Relaxed crystal structures

Nb16F (P4/mmm), no spin, relaxed in r2SCAN:
{"group": "P4/mmm", "cell": {"a": 6.578, "c": 6.931}, "sites": [["F", "1a", 0, 0, 0], ["Nb", "2g", 0, 0, 0.2984], ["Nb", "4i", 0, 0.5, 0.2503], ["Nb", "2h", 0.5, 0.5, 0.2435], ["Nb", "4j", 0.2562, 0.2562, 0], ["Nb", "4k", 0.2558, 0.2558, 0.5]]}

NbP (I41md), relaxed in PBEsol:
{"group": "I4_1md", "cell": {"a": 3.32, "c": 11.287}, "sites": [["Nb", "4a", 0, 0, 0], ["P", "4a", 0, 0, 0.4178]]}

Nb16S (P4/mmm), no spin, relaxed in r2SCAN:
{"group": "P4/mmm", "cell": {"a": 6.611, "c": 7.076}, "sites": [["S", "1a", 0, 0, 0], ["Nb", "2g", 0, 0, 0.3129], ["Nb", "4i", 0, 0.5, 0.251], ["Nb", "2h", 0.5, 0.5, 0.2481], ["Nb", "4j", 0.2583, 0.2583, 0], ["Nb", "4k", 0.2607, 0.2607, 0.5]]}

Nb16Cl (P4/mmm), no spin, relaxed in r2SCAN:
{"group": "P4/mmm", "cell": {"a": 6.614, "c": 7.077}, "sites": [["Cl", "1a", 0, 0, 0], ["Nb", "2g", 0, 0, 0.3127], ["Nb", "4i", 0, 0.5, 0.2519], ["Nb", "2h", 0.5, 0.5, 0.2462], ["Nb", "4j", 0.2594, 0.2594, 0], ["Nb", "4k", 0.2599, 0.2599, 0.5]]}
